Relaxed crystal structures

TiTaB (Cmcm), relaxed in r2SCAN:
{"group": "Cmcm", "cell": {"a": 3.293, "b": 15.553, "c": 3.075}, "sites": [["Ti", "4c", 0, 0.0799, 0.25], ["Ta", "4c", 0, 0.3047, 0.25], ["B", "4c", 0, 0.4693, 0.25]]}

Ti4MoB2 (Cmmm), relaxed in r2SCAN:
{"group": "Cmmm", "cell": {"a": 3.079, "b": 18.223, "c": 3.261}, "sites": [["Mo", "2a", 0, 0, 0], ["Ti", "4j", 0, 0.4183, 0.5], ["Ti", "4i", 0, 0.1835, 0], ["B", "4j", 0, 0.2763, 0.5]]}

Ti4MoB2 (P2/m), relaxed in r2SCAN:
{"group": "P2/m", "cell": {"a": 3.081, "b": 3.268, "c": 9.175, "beta": 97.56}, "sites": [["Mo", "1a", 0, 0, 0], ["Ti", "2n", 0.6155, 0.5, 0.1635], ["Ti", "2m", 0.1994, 0, 0.3671], ["B", "2n", 0.7297, 0.5, 0.4471]]}

Mo2BH (Cmcm), relaxed in r2SCAN:
{"group": "Cmcm", "cell": {"a": 3.069, "b": 16.674, "c": 3.004}, "sites": [["Mo", "4c", 0, 0.0746, 0.25], ["Mo", "4c", 0, 0.3139, 0.25], ["B", "4c", 0, 0.4679, 0.25], ["H", "4c", 0, 0.1944, 0.25]]}

Ti3MoB2 (Amm2), relaxed in r2SCAN:
{"group": "Amm2", "cell": {"a": 3.082, "b": 3.241, "c": 14.928}, "sites": [["Ti", "2a", 0, 0, 0.0837], ["Ti", "2b", 0.5, 0, 0.9159], ["Mo", "2a", 0, 0, 0.3045], ["Ti", "2b", 0.5, 0, 0.7095], ["B", "2a", 0, 0, 0.4716], ["B", "2b", 0.5, 0, 0.5342]]}

HfTiBN (Cmcm), relaxed in r2SCAN:
{"group": "Cmcm", "cell": {"a": 3.261, "b": 17.388, "c": 3.128}, "sites": [["Ti", "4c", 0, 0.0677, 0.25], ["Hf", "4c", 0, 0.3145, 0.25], ["B", "4c", 0, 0.4702, 0.25], ["N", "4c", 0, 0.1869, 0.25]]}

Ta2MoB4 (Immm), relaxed in r2SCAN:
{"group": "Immm", "cell": {"a": 3.274, "b": 13.911, "c": 3.11}, "sites": [["Mo", "2c", 0.5, 0.5, 0], ["Ta", "4g", 0, 0.1844, 0], ["B", "4g", 0, 0.3668, 0], ["B", "4h", 0, 0.4367, 0.5]]}

Ti2MoB2 (Cmmm), relaxed in r2SCAN:
{"group": "Cmmm", "cell": {"a": 3.057, "b": 11.716, "c": 3.204}, "sites": [["Mo", "2a", 0, 0, 0], ["Ti", "4j", 0, 0.3611, 0.5], ["B", "4i", 0, 0.2097, 0]]}

TiTaB (Fmmm), relaxed in r2SCAN:
{"group": "Fmmm", "cell": {"a": 8.198, "b": 8.072, "c": 4.748}, "sites": [["Ta", "8g", 0.1639, 0, 0], ["Ti", "8h", 0, 0.3346, 0], ["B", "8f", 0.25, 0.25, 0.25]]}

MoB2 (P6/mmm), relaxed in PBEsol:
{"group": "P6/mmm", "cell": {"a": 3.018, "c": 3.279}, "sites": [["Mo", "1a", 0, 0, 0], ["B", "2d", "1/3", "2/3", 0.5]]}

MoB2 (R-3m), relaxed in PBEsol:
{"group": "R-3m", "cell": {"a": 3.001, "c": 20.784}, "sites": [["Mo", "6c", 0, 0, 0.0755], ["B", "6c", 0, 0, 0.1818], ["B", "6c", 0, 0, 0.3322]]}
